Computed properties of NaHg2GaS4 (Ama2)

This crystal was built from AgHg2GaS4 (I-42m; itself a constructed crystal) by replacing Ag by Na, then rearranging the Na and Hg atoms into a pattern of space group Ama2.

We optimised the atoms and lattice with plane-wave PBEsol in VASP, keeping the symmetry. We then ran G0W0@HSE06 (VASP) on the result. For comparison we relaxed it with the machine-learned potential PET-OMat-S.

Computing times, on virtual CPUs of a shared Intel Xeon server
Method | k-points | One run
PBEsol (VASP) | 4×4×3 | not given
r2SCAN (GPAW) | 4×4×3 | 13 min on 6 CPUs
HSE06 (VASP) | 2×2×2 | not given
HSE12s (VASP) | 2×2×2 | not given
G0W0@HSE06 (VASP) | 2×2×1 | not given
evGW0@r2SCAN (VASP) | 2×2×1 | not given
PET-OMat-S | n/a | under 1 s on 1 CPU
One run is the wall time to compute the 16-atom cell from scratch, at fixed geometry with those k-points, plus any analysis of its bands, orbitals and charges, which differs between methods.

The cell's proportions changed by 23% as it relaxed. The G0W0@HSE06 gap is rough, as its basis and k-mesh aren't fully converged. Spin-orbit coupling is left out of the properties listed below, though the crystal holds Hg. The formation energy's elemental references include the S8 molecule.

Method | Band gap (eV) | Formation energy (eV/atom) | Volume per atom (Å³) | Bulk modulus (GPa)
PBEsol | 0.37 | −0.521 | 24.18 | n/a
G0W0@HSE06 | 1.70 | n/a | n/a | n/a
PET-OMat-S | n/a | −0.505 | 25.46 | 44

In PBEsol the gap is direct in this ordered cell; the valence edge is mainly S p; the conduction edge is mainly Hg s and S s. The self-consistent evGW0@r2SCAN in the program VASP gives a band gap of 1.47 eV.

At 0 K, PET-OMat-S finds no imaginary vibration at the zone centre. In PBEsol another ordering, of space group Fmm2, lies 39 meV/atom lower.

data_NaHg2GaS4
_symmetry_space_group_name_H-M 'Ama2'
_symmetry_Int_Tables_number 40
_cell_length_a 8.011
_cell_length_b 8.065
_cell_length_c 11.977
_cell_angle_alpha 90
_cell_angle_beta 90
_cell_angle_gamma 90
loop_
_atom_site_label
_atom_site_fract_x
_atom_site_fract_y
_atom_site_fract_z
S1 0.25 0.4774 0.3641
S2 0.25 0.0202 0.363
S3 0.0204 0.2525 0.1356
Ga1 0.25 0.2632 0.2492
Hg1 0.25 0.235 0.7506
Na1 0 0 0.9993
Hg2 0 0 0.5026